Relaxed structures from a DFT study of CH3CC(O)CCHCHC adsorbed on Ir(111)

They can include metastable forms and reference structures, such as a clean host or a free molecule. Learned potentials proposed many of the starting structures, and made any amorphous part.

A slab (C7H5Ir96O), relaxed in rev-vdW-DF2 with the first 64 atoms held:
109
Lattice="10.9144 0 0 -5.4572 9.4522 0 0 0 27.5" pbc="T T F"
Ir 1.364 0.788 6
Ir 4.093 0.788 6
Ir 6.822 0.788 6
Ir 9.55 0.788 6
Ir 0 3.151 6
Ir 2.729 3.151 6
Ir 5.457 3.151 6
Ir 8.186 3.151 6
Ir -1.364 5.514 6
Ir 1.364 5.514 6
Ir 4.093 5.514 6
Ir 6.822 5.514 6
Ir -2.729 7.877 6
Ir 0 7.877 6
Ir 2.729 7.877 6
Ir 5.457 7.877 6
Ir 0 0 8.228
Ir 2.729 0 8.228
Ir 5.457 0 8.228
Ir 8.186 0 8.228
Ir -1.364 2.363 8.228
Ir 1.364 2.363 8.228
Ir 4.093 2.363 8.228
Ir 6.822 2.363 8.228
Ir -2.729 4.726 8.228
Ir 0 4.726 8.228
Ir 2.729 4.726 8.228
Ir 5.457 4.726 8.228
Ir -4.093 7.089 8.228
Ir -1.364 7.089 8.228
Ir 1.364 7.089 8.228
Ir 4.093 7.089 8.228
Ir 0 1.575 10.456
Ir 2.729 1.575 10.456
Ir 5.457 1.575 10.456
Ir 8.186 1.575 10.456
Ir -1.364 3.938 10.456
Ir 1.364 3.938 10.456
Ir 4.093 3.938 10.456
Ir 6.822 3.938 10.456
Ir -2.729 6.301 10.456
Ir 0 6.301 10.456
Ir 2.729 6.301 10.456
Ir 5.457 6.301 10.456
Ir -4.093 8.665 10.456
Ir -1.364 8.665 10.456
Ir 1.364 8.665 10.456
Ir 4.093 8.665 10.456
Ir 1.364 0.788 12.684
Ir 4.093 0.788 12.684
Ir 6.822 0.788 12.684
Ir 9.55 0.788 12.684
Ir 0 3.151 12.684
Ir 2.729 3.151 12.684
Ir 5.457 3.151 12.684
Ir 8.186 3.151 12.684
Ir -1.364 5.514 12.684
Ir 1.364 5.514 12.684
Ir 4.093 5.514 12.684
Ir 6.822 5.514 12.684
Ir -2.729 7.877 12.684
Ir 0 7.877 12.684
Ir 2.729 7.877 12.684
Ir 5.457 7.877 12.684
Ir -1.345 2.367 14.906
Ir 1.383 2.373 14.914
Ir 4.102 2.368 14.911
Ir 6.837 2.369 14.89
Ir -2.724 4.734 14.902
Ir 0.012 4.729 14.897
Ir 2.733 4.729 14.878
Ir 5.462 4.726 14.912
Ir -4.088 7.088 14.923
Ir -1.373 7.077 14.902
Ir 1.363 7.08 14.889
Ir 4.105 7.071 14.913
Ir -5.451 9.446 14.9
Ir -2.739 9.442 14.904
Ir -0.005 9.445 14.908
Ir 2.748 9.444 14.893
Ir 2.743 1.545 17.073
Ir 0.036 1.565 17.084
Ir 5.51 1.56 17.078
Ir 8.215 1.57 17.078
Ir -1.338 3.94 17.084
Ir 4.163 3.858 17.142
Ir 6.871 3.911 17.068
Ir -0.011 6.308 17.069
Ir 5.443 6.28 17.124
Ir 2.719 6.367 17.132
Ir -1.301 8.685 17.072
Ir 1.405 8.665 17.074
Ir 4.103 8.678 17.077
Ir 1.346 3.919 17.195
Ir -2.714 6.312 17.21
Ir -4.072 8.636 17.222
C 2.755 4.799 18.352
C -3.281 7.528 18.844
C 5.51 6.109 19.111
H -1.344 8.652 19.098
C 3.714 4.383 19.338
C -2.193 8.175 19.678
C 6.589 6.913 19.751
H 3.432 3.517 19.947
C 4.77 5.229 19.859
H -1.701 7.434 20.329
H -2.603 8.988 20.298
H 5.03 5.11 20.918
O 6.659 7.066 20.966

A slab (C7H5Ir96O), relaxed in rev-vdW-DF2 with the first 64 atoms held:
109
Lattice="10.9144 0 0 -5.4572 9.4522 0 0 0 27.5" pbc="T T F"
Ir 1.364 0.788 6
Ir 4.093 0.788 6
Ir 6.822 0.788 6
Ir 9.55 0.788 6
Ir 0 3.151 6
Ir 2.729 3.151 6
Ir 5.457 3.151 6
Ir 8.186 3.151 6
Ir -1.364 5.514 6
Ir 1.364 5.514 6
Ir 4.093 5.514 6
Ir 6.822 5.514 6
Ir -2.729 7.877 6
Ir 0 7.877 6
Ir 2.729 7.877 6
Ir 5.457 7.877 6
Ir 0 0 8.228
Ir 2.729 0 8.228
Ir 5.457 0 8.228
Ir 8.186 0 8.228
Ir -1.364 2.363 8.228
Ir 1.364 2.363 8.228
Ir 4.093 2.363 8.228
Ir 6.822 2.363 8.228
Ir -2.729 4.726 8.228
Ir 0 4.726 8.228
Ir 2.729 4.726 8.228
Ir 5.457 4.726 8.228
Ir -4.093 7.089 8.228
Ir -1.364 7.089 8.228
Ir 1.364 7.089 8.228
Ir 4.093 7.089 8.228
Ir 0 1.575 10.456
Ir 2.729 1.575 10.456
Ir 5.457 1.575 10.456
Ir 8.186 1.575 10.456
Ir -1.364 3.938 10.456
Ir 1.364 3.938 10.456
Ir 4.093 3.938 10.456
Ir 6.822 3.938 10.456
Ir -2.729 6.301 10.456
Ir 0 6.301 10.456
Ir 2.729 6.301 10.456
Ir 5.457 6.301 10.456
Ir -4.093 8.665 10.456
Ir -1.364 8.665 10.456
Ir 1.364 8.665 10.456
Ir 4.093 8.665 10.456
Ir 1.364 0.788 12.684
Ir 4.093 0.788 12.684
Ir 6.822 0.788 12.684
Ir 9.55 0.788 12.684
Ir 0 3.151 12.684
Ir 2.729 3.151 12.684
Ir 5.457 3.151 12.684
Ir 8.186 3.151 12.684
Ir -1.364 5.514 12.684
Ir 1.364 5.514 12.684
Ir 4.093 5.514 12.684
Ir 6.822 5.514 12.684
Ir -2.729 7.877 12.684
Ir 0 7.877 12.684
Ir 2.729 7.877 12.684
Ir 5.457 7.877 12.684
Ir 0.009 0.005 14.882
Ir 8.2 0.001 14.898
Ir -1.343 2.37 14.901
Ir 1.387 2.353 14.897
Ir 4.095 2.358 14.933
Ir 6.821 2.362 14.891
Ir 0.011 4.724 14.915
Ir 2.752 4.709 14.902
Ir 5.467 4.712 14.877
Ir -2.72 4.753 14.924
Ir -4.09 7.094 14.904
Ir -1.376 7.085 14.908
Ir 1.365 7.078 14.891
Ir 4.096 7.083 14.885
Ir -2.73 9.447 14.93
Ir -0.007 9.444 14.892
Ir 0.043 1.558 17.076
Ir 5.543 1.554 17.057
Ir 8.237 1.567 17.081
Ir -1.312 3.926 17.092
Ir 1.426 3.892 17.09
Ir 6.942 3.878 17.138
Ir 0.026 6.286 17.084
Ir 2.703 6.3 17.063
Ir 5.411 6.326 17.058
Ir -4.156 8.64 17.144
Ir 1.419 8.646 17.073
Ir -1.243 8.674 17.147
Ir 4.096 8.671 17.06
Ir 4.097 3.924 17.223
Ir 2.769 1.513 17.264
Ir -2.695 6.296 17.28
C 5.6 4.695 18.363
C 3.631 0.354 18.824
C -3.384 7.777 18.797
C 5.846 5.898 19.118
H 5.367 1.705 19.175
C -3.666 6.433 19.244
C -2.56 8.74 19.595
C 4.626 1.062 19.72
H 5.1 6.269 19.832
H -3.05 6.048 20.069
H 5.208 0.338 20.31
H 4.105 1.749 20.408
O -2.459 8.625 20.811

A slab (C7H5Ir96O), relaxed in rev-vdW-DF2 with the first 64 atoms held:
109
Lattice="10.9144 0 0 -5.4572 9.4522 0 0 0 27.5" pbc="T T F"
Ir 1.364 0.788 6
Ir 4.093 0.788 6
Ir 6.822 0.788 6
Ir 9.55 0.788 6
Ir 0 3.151 6
Ir 2.729 3.151 6
Ir 5.457 3.151 6
Ir 8.186 3.151 6
Ir -1.364 5.514 6
Ir 1.364 5.514 6
Ir 4.093 5.514 6
Ir 6.822 5.514 6
Ir -2.729 7.877 6
Ir 0 7.877 6
Ir 2.729 7.877 6
Ir 5.457 7.877 6
Ir 0 0 8.228
Ir 2.729 0 8.228
Ir 5.457 0 8.228
Ir 8.186 0 8.228
Ir -1.364 2.363 8.228
Ir 1.364 2.363 8.228
Ir 4.093 2.363 8.228
Ir 6.822 2.363 8.228
Ir -2.729 4.726 8.228
Ir 0 4.726 8.228
Ir 2.729 4.726 8.228
Ir 5.457 4.726 8.228
Ir -4.093 7.089 8.228
Ir -1.364 7.089 8.228
Ir 1.364 7.089 8.228
Ir 4.093 7.089 8.228
Ir 0 1.575 10.456
Ir 2.729 1.575 10.456
Ir 5.457 1.575 10.456
Ir 8.186 1.575 10.456
Ir -1.364 3.938 10.456
Ir 1.364 3.938 10.456
Ir 4.093 3.938 10.456
Ir 6.822 3.938 10.456
Ir -2.729 6.301 10.456
Ir 0 6.301 10.456
Ir 2.729 6.301 10.456
Ir 5.457 6.301 10.456
Ir -4.093 8.665 10.456
Ir -1.364 8.665 10.456
Ir 1.364 8.665 10.456
Ir 4.093 8.665 10.456
Ir 1.364 0.788 12.684
Ir 4.093 0.788 12.684
Ir 6.822 0.788 12.684
Ir 9.55 0.788 12.684
Ir 0 3.151 12.684
Ir 2.729 3.151 12.684
Ir 5.457 3.151 12.684
Ir 8.186 3.151 12.684
Ir -1.364 5.514 12.684
Ir 1.364 5.514 12.684
Ir 4.093 5.514 12.684
Ir 6.822 5.514 12.684
Ir -2.729 7.877 12.684
Ir 0 7.877 12.684
Ir 2.729 7.877 12.684
Ir 5.457 7.877 12.684
Ir 1.373 2.361 14.902
Ir 4.096 2.376 14.91
Ir 6.813 2.369 14.899
Ir 9.546 2.359 14.893
Ir 0.007 4.724 14.901
Ir 2.747 4.739 14.9
Ir 5.454 4.731 14.912
Ir 8.18 4.723 14.877
Ir -4.08 7.085 14.903
Ir -1.361 7.092 14.899
Ir 1.373 7.086 14.905
Ir 4.107 7.077 14.916
Ir -5.45 9.439 14.906
Ir -2.714 9.444 14.901
Ir 2.729 9.442 14.903
Ir -0.004 9.451 14.901
Ir -0.021 1.58 17.073
Ir 2.736 1.609 17.073
Ir 5.447 1.571 17.079
Ir 8.176 1.575 17.079
Ir -1.388 3.939 17.068
Ir 1.328 3.912 17.069
Ir 6.846 3.927 17.077
Ir -2.67 6.26 17.147
Ir 0.051 6.28 17.076
Ir 5.5 6.323 17.119
Ir 1.359 8.657 17.08
Ir 4.071 8.69 17.073
Ir 4.104 3.95 17.218
Ir 2.741 6.287 17.216
Ir -4.147 8.742 17.172
Ir -1.336 8.667 17.212
C -2.711 7.795 18.4
C 3.322 5.065 18.839
H 1.384 3.942 19.1
C 5.452 6.475 19.109
C -3.691 8.223 19.352
C 2.232 4.422 19.676
C 4.377 5.656 19.745
C 6.173 7.361 19.865
H -3.431 9.095 19.963
H 2.644 3.615 20.302
H 1.741 5.168 20.323
H 5.903 7.474 20.922
O 4.327 5.478 20.957

A slab (C7H5Ir96O), relaxed in rev-vdW-DF2 with the first 64 atoms held:
109
Lattice="10.9144 0 0 -5.4572 9.4522 0 0 0 27.5" pbc="T T F"
Ir 1.364 0.788 6
Ir 4.093 0.788 6
Ir 6.822 0.788 6
Ir 9.55 0.788 6
Ir 0 3.151 6
Ir 2.729 3.151 6
Ir 5.457 3.151 6
Ir 8.186 3.151 6
Ir -1.364 5.514 6
Ir 1.364 5.514 6
Ir 4.093 5.514 6
Ir 6.822 5.514 6
Ir -2.729 7.877 6
Ir 0 7.877 6
Ir 2.729 7.877 6
Ir 5.457 7.877 6
Ir 0 0 8.228
Ir 2.729 0 8.228
Ir 5.457 0 8.228
Ir 8.186 0 8.228
Ir -1.364 2.363 8.228
Ir 1.364 2.363 8.228
Ir 4.093 2.363 8.228
Ir 6.822 2.363 8.228
Ir -2.729 4.726 8.228
Ir 0 4.726 8.228
Ir 2.729 4.726 8.228
Ir 5.457 4.726 8.228
Ir -4.093 7.089 8.228
Ir -1.364 7.089 8.228
Ir 1.364 7.089 8.228
Ir 4.093 7.089 8.228
Ir 0 1.575 10.456
Ir 2.729 1.575 10.456
Ir 5.457 1.575 10.456
Ir 8.186 1.575 10.456
Ir -1.364 3.938 10.456
Ir 1.364 3.938 10.456
Ir 4.093 3.938 10.456
Ir 6.822 3.938 10.456
Ir -2.729 6.301 10.456
Ir 0 6.301 10.456
Ir 2.729 6.301 10.456
Ir 5.457 6.301 10.456
Ir -4.093 8.665 10.456
Ir -1.364 8.665 10.456
Ir 1.364 8.665 10.456
Ir 4.093 8.665 10.456
Ir 1.364 0.788 12.684
Ir 4.093 0.788 12.684
Ir 6.822 0.788 12.684
Ir 9.55 0.788 12.684
Ir 0 3.151 12.684
Ir 2.729 3.151 12.684
Ir 5.457 3.151 12.684
Ir 8.186 3.151 12.684
Ir -1.364 5.514 12.684
Ir 1.364 5.514 12.684
Ir 4.093 5.514 12.684
Ir 6.822 5.514 12.684
Ir -2.729 7.877 12.684
Ir 0 7.877 12.684
Ir 2.729 7.877 12.684
Ir 5.457 7.877 12.684
Ir 2.735 0.002 14.914
Ir 5.458 0.006 14.91
Ir -1.353 2.366 14.899
Ir 1.381 2.367 14.911
Ir 4.095 2.367 14.882
Ir 6.819 2.364 14.889
Ir -2.721 4.726 14.893
Ir 0.02 4.73 14.909
Ir 2.729 4.717 14.919
Ir 5.46 4.714 14.893
Ir -1.345 7.085 14.902
Ir 1.37 7.072 14.91
Ir 4.086 7.075 14.898
Ir 6.822 7.082 14.908
Ir -5.451 9.446 14.89
Ir 2.729 9.443 14.898
Ir -0.018 1.544 17.075
Ir 2.682 1.507 17.145
Ir 8.2 1.587 17.081
Ir -1.367 3.93 17.076
Ir 1.36 3.897 17.144
Ir 4.128 3.997 17.145
Ir 6.874 3.959 17.069
Ir -2.707 6.289 17.08
Ir 5.446 6.295 17.085
Ir -4.099 8.636 17.078
Ir -1.369 8.621 17.07
Ir 1.373 8.711 17.076
Ir 4.112 8.657 17.073
Ir 5.513 1.558 17.169
Ir 0.014 6.299 17.208
Ir 2.723 6.322 17.225
C 4.14 2.393 18.34
C 1.349 6.462 18.833
C 1.695 3.967 19.112
H 1.381 8.702 19.107
C 3.169 1.999 19.328
C 1.239 5.247 19.723
C 1.325 7.723 19.674
H 3.399 1.117 19.934
C 2.287 3.006 19.882
H 0.398 7.783 20.265
H 2.195 7.754 20.352
O 0.849 5.33 20.881
H 2.177 3.057 20.972

A slab (C7H5Ir96O), relaxed in rev-vdW-DF2 with the first 64 atoms held:
109
Lattice="10.9144 0 0 -5.4572 9.4522 0 0 0 27.5" pbc="T T F"
Ir 1.364 0.788 6
Ir 4.093 0.788 6
Ir 6.822 0.788 6
Ir 9.55 0.788 6
Ir 0 3.151 6
Ir 2.729 3.151 6
Ir 5.457 3.151 6
Ir 8.186 3.151 6
Ir -1.364 5.514 6
Ir 1.364 5.514 6
Ir 4.093 5.514 6
Ir 6.822 5.514 6
Ir -2.729 7.877 6
Ir 0 7.877 6
Ir 2.729 7.877 6
Ir 5.457 7.877 6
Ir 0 0 8.228
Ir 2.729 0 8.228
Ir 5.457 0 8.228
Ir 8.186 0 8.228
Ir -1.364 2.363 8.228
Ir 1.364 2.363 8.228
Ir 4.093 2.363 8.228
Ir 6.822 2.363 8.228
Ir -2.729 4.726 8.228
Ir 0 4.726 8.228
Ir 2.729 4.726 8.228
Ir 5.457 4.726 8.228
Ir -4.093 7.089 8.228
Ir -1.364 7.089 8.228
Ir 1.364 7.089 8.228
Ir 4.093 7.089 8.228
Ir 0 1.575 10.456
Ir 2.729 1.575 10.456
Ir 5.457 1.575 10.456
Ir 8.186 1.575 10.456
Ir -1.364 3.938 10.456
Ir 1.364 3.938 10.456
Ir 4.093 3.938 10.456
Ir 6.822 3.938 10.456
Ir -2.729 6.301 10.456
Ir 0 6.301 10.456
Ir 2.729 6.301 10.456
Ir 5.457 6.301 10.456
Ir -4.093 8.665 10.456
Ir -1.364 8.665 10.456
Ir 1.364 8.665 10.456
Ir 4.093 8.665 10.456
Ir 1.364 0.788 12.684
Ir 4.093 0.788 12.684
Ir 6.822 0.788 12.684
Ir 9.55 0.788 12.684
Ir 0 3.151 12.684
Ir 2.729 3.151 12.684
Ir 5.457 3.151 12.684
Ir 8.186 3.151 12.684
Ir -1.364 5.514 12.684
Ir 1.364 5.514 12.684
Ir 4.093 5.514 12.684
Ir 6.822 5.514 12.684
Ir -2.729 7.877 12.684
Ir 0 7.877 12.684
Ir 2.729 7.877 12.684
Ir 5.457 7.877 12.684
Ir 0.008 0 14.902
Ir 2.74 0 14.915
Ir -1.357 2.359 14.89
Ir 1.38 2.363 14.923
Ir 4.081 2.356 14.912
Ir 6.814 2.35 14.894
Ir -2.721 4.73 14.898
Ir 0.011 4.721 14.915
Ir 2.733 4.721 14.882
Ir 5.456 4.726 14.884
Ir -4.084 7.093 14.889
Ir -1.356 7.111 14.915
Ir 1.365 7.076 14.904
Ir 4.093 7.071 14.902
Ir -0.025 9.439 14.926
Ir 2.721 9.441 14.895
Ir -0.027 1.558 17.073
Ir 5.503 1.583 17.076
Ir 8.199 1.563 17.074
Ir -1.381 3.925 17.078
Ir 1.295 3.918 17.147
Ir 4.191 3.905 17.131
Ir 6.839 3.937 17.085
Ir -2.726 6.287 17.072
Ir -0.017 6.303 17.072
Ir 5.504 6.316 17.071
Ir 1.397 8.649 17.082
Ir 4.092 8.645 17.081
Ir -4.117 8.654 17.075
Ir 2.747 1.564 17.162
Ir 2.739 6.328 17.193
Ir -1.358 8.667 17.332
C 2.821 4.671 18.341
C 2.754 1.64 19.168
C -1.492 8.794 19.232
C 2.011 4.032 19.341
H -0.161 7.155 19.695
C 3.129 0.407 19.92
C 2.302 2.722 19.886
H 1.396 4.693 19.962
C -0.885 7.82 20.184
H -1.693 7.206 20.624
H 2.128 2.584 20.96
H -0.414 8.348 21.031
O 2.78 0.213 21.082
